Relaxed structures from a DFT study of these cases:
- a 2-atom Ir cluster on α-cristobalite SiO2(101) with 4.9 single silanols per nm²
- a single Ir adatom on α-cristobalite SiO2(101) with 4.9 single silanols per nm²
- a 3-atom Ir cluster on α-cristobalite SiO2(101) with 4.9 single silanols per nm²
- a 4-atom Ir cluster on α-cristobalite SiO2(101) with 4.9 single silanols per nm²
- a 5-atom Ir cluster on α-cristobalite SiO2(101) with 4.9 single silanols per nm²
- a 6-atom Ir cluster on α-cristobalite SiO2(101) with 4.9 single silanols per nm²

They can include metastable forms and reference structures, such as a clean host or a free molecule. Learned potentials proposed many of the starting structures, and made any amorphous part.

A slab (H16Ir6O64Si32, net moment 2 μB), relaxed in PBEsol with the first 40 atoms held:
118
Lattice="12.8567 0 0 -2.0524 12.6918 0 0 0 26.8" pbc="T T F"
H 7.08 2.814 2
H 3.353 5.987 2
H -0.375 9.16 2
H 8.755 12.333 2
H 1.73 0.184 2.474
H 10.859 3.357 2.474
H 7.132 6.53 2.474
H 3.405 9.703 2.474
O 5.86 1.102 3.332
O 2.133 4.275 3.332
O 11.262 7.448 3.332
O 7.535 10.621 3.332
Si 6.589 2.542 3.355
Si 2.862 5.715 3.355
Si -0.866 8.888 3.355
Si 8.264 12.061 3.355
Si 2.254 0.294 3.843
O 9.267 0.518 3.774
Si 11.383 3.467 3.843
O 5.539 3.691 3.774
Si 7.656 6.64 3.843
O 1.812 6.864 3.774
Si 3.929 9.813 3.843
O 10.941 10.037 3.774
O 0 2.816 3.898
O 9.129 5.989 3.898
O 5.402 9.162 3.898
O 1.675 12.335 3.898
Si 5.232 0.017 4.345
O 2.383 1.84 4.29
Si 1.505 3.19 4.345
O 11.512 5.013 4.29
Si 10.634 6.363 4.345
O 7.785 8.186 4.29
Si 6.907 9.536 4.345
O 4.058 11.359 4.29
O 7.806 2.578 4.414
O 4.078 5.75 4.414
O 0.351 8.923 4.414
O 9.48 12.096 4.414
Si 9.105 1.729 4.829
O 10.42 2.674 4.885
Si 5.377 4.889 4.87
O 6.691 5.839 4.879
Si 1.655 8.063 4.866
O 2.963 9.015 4.883
Si 10.781 11.239 4.874
O -0.768 12.193 4.882
O 1.62 3.792 5.841
O 6.854 10.227 5.806
O 5.354 0.591 5.864
O 10.613 6.925 5.887
O 8.828 1.144 6.297
O 5.161 4.335 6.382
O 1.451 7.481 6.371
O 10.586 10.716 6.408
O 5.844 8.219 7.173
O 1.994 11.481 7.235
O 0.403 1.989 7.345
Si 1.118 3.447 7.331
Si 6.365 9.758 7.274
Si 4.833 0.211 7.36
Si 10.164 6.574 7.413
O 9.473 5.113 7.451
O 11.029 0.637 7.668
O 0.002 4.558 7.706
Si 9.5 1.164 7.751
O 3.771 1.378 7.755
O 7.263 3.757 7.887
Si 5.776 4.397 7.89
O 3.581 7.022 7.912
Si 2.07 7.598 7.875
O 5.195 10.65 7.918
Si -1.689 10.809 7.931
O 9.089 7.669 7.967
O -0.196 10.223 7.998
O 7.698 9.906 8.193
Si 12.445 1.008 8.329
Si 5.114 7.331 8.336
O 9.55 2.638 8.418
O 2.308 3.478 8.417
Si 8.751 4.054 8.45
O 5.895 5.919 8.444
O 11.436 6.642 8.422
O 2.121 9.118 8.408
Si 1.34 10.543 8.397
O 5.983 0.148 8.509
O -1.653 12.324 8.532
O 8.599 0.088 8.564
Si -0.139 5.729 8.812
Si 8.892 9.033 8.807
Si 3.576 2.543 8.867
O 4.858 3.536 8.906
O 1.162 6.69 8.877
O 10.245 9.886 8.905
Si 5.023 11.761 9.142
O 12.255 1.794 9.806
O 5.304 8.075 9.783
O 1.452 11.269 9.849
H -0.381 2.749 9.936
H 4.823 8.927 9.923
O 8.799 4.67 9.955
O -0.339 4.871 10.196
O 4.048 10.823 10.232
H 2.388 11.145 10.192
O 3.291 1.897 10.326
H 3.291 0.92 10.35
H 7.539 8.123 10.366
O 8.365 8.665 10.378
Ir 6.956 12.213 10.448
H 8.733 4.031 10.687
H -0.408 5.322 11.051
H 4.444 10.969 11.113
Ir 10.988 0.946 11.273
Ir 7.908 10.373 11.598
Ir 9.739 11.774 12.395
Ir 8.933 0.727 12.482
Ir 7.714 11.574 13.658

A slab (H16Ir6O64Si32, net moment 2 μB), relaxed in rev-vdW-DF2 with the first 40 atoms held:
118
Lattice="12.8567 0 0 -2.0524 12.6918 0 0 0 26.8" pbc="T T F"
H 7.08 2.814 2
H 3.353 5.987 2
H -0.375 9.16 2
H 8.755 12.333 2
H 1.73 0.184 2.474
H 10.859 3.357 2.474
H 7.132 6.53 2.474
H 3.405 9.703 2.474
O 5.86 1.102 3.332
O 2.133 4.275 3.332
O 11.262 7.448 3.332
O 7.535 10.621 3.332
Si 6.589 2.542 3.355
Si 2.862 5.715 3.355
Si -0.866 8.888 3.355
Si 8.264 12.061 3.355
Si 2.254 0.294 3.843
O 9.267 0.518 3.774
Si 11.383 3.467 3.843
O 5.539 3.691 3.774
Si 7.656 6.64 3.843
O 1.812 6.864 3.774
Si 3.929 9.813 3.843
O 10.941 10.037 3.774
O 0 2.816 3.898
O 9.129 5.989 3.898
O 5.402 9.162 3.898
O 1.675 12.335 3.898
Si 5.232 0.017 4.345
O 2.383 1.84 4.29
Si 1.505 3.19 4.345
O 11.512 5.013 4.29
Si 10.634 6.363 4.345
O 7.785 8.186 4.29
Si 6.907 9.536 4.345
O 4.058 11.359 4.29
O 7.806 2.578 4.414
O 4.078 5.75 4.414
O 0.351 8.923 4.414
O 9.48 12.096 4.414
Si 9.104 1.726 4.837
O 10.422 2.674 4.893
Si 5.376 4.885 4.876
O 6.692 5.84 4.89
Si 1.652 8.06 4.87
O 2.964 9.014 4.894
Si 10.778 11.236 4.875
O -0.767 12.192 4.893
O 1.601 3.81 5.843
O 6.854 10.223 5.816
O 5.354 0.595 5.869
O 10.63 6.95 5.878
O 8.842 1.123 6.304
O 5.158 4.304 6.38
O 1.428 7.457 6.365
O 10.56 10.681 6.395
O 5.828 8.217 7.188
O 2 11.459 7.229
O 0.417 1.963 7.323
Si 1.103 3.442 7.333
Si 6.358 9.758 7.289
Si 4.821 0.204 7.361
O 9.472 5.096 7.377
Si 10.156 6.567 7.388
O 11.048 0.583 7.688
Si 9.524 1.144 7.759
O 3.737 1.358 7.758
O -0.033 4.522 7.753
O 7.28 3.713 7.875
Si 5.791 4.361 7.885
O 3.579 6.949 7.863
Si 2.076 7.558 7.86
O 9.055 7.646 7.932
O -0.187 10.133 7.916
O 5.188 10.657 7.933
Si -1.673 10.752 7.903
O 7.687 9.892 8.226
Si 12.486 0.958 8.31
Si 5.101 7.289 8.325
O 9.607 2.637 8.4
O 2.3 3.48 8.418
Si 8.778 4.04 8.407
O 5.919 5.892 8.425
O 11.413 6.637 8.42
O 2.162 9.085 8.387
Si 1.335 10.489 8.362
O 5.958 0.149 8.528
O -1.597 12.274 8.492
O 8.601 0.111 8.599
Si -0.162 5.726 8.836
Si 8.892 9 8.801
Si 3.563 2.533 8.869
O 4.867 3.503 8.905
O 1.154 6.673 8.873
O 10.254 9.849 8.893
Si 4.987 11.751 9.175
O 12.317 1.712 9.808
O 5.223 8.01 9.791
O 1.358 11.209 9.827
O 8.824 4.704 9.9
H 4.733 8.851 9.931
H -0.274 2.646 9.954
O 3.993 10.811 10.246
H 2.27 11.115 10.219
O 3.266 1.899 10.338
O -0.367 4.926 10.253
H 3.221 0.926 10.376
H 7.702 7.949 10.425
O 8.431 8.606 10.384
Ir 6.928 12.204 10.487
H 8.864 4.092 10.655
H -0.408 5.415 11.09
H 4.365 10.914 11.143
Ir 10.987 0.925 11.324
Ir 7.877 10.327 11.62
Ir 9.744 11.716 12.424
Ir 8.92 0.705 12.552
Ir 7.711 11.515 13.707
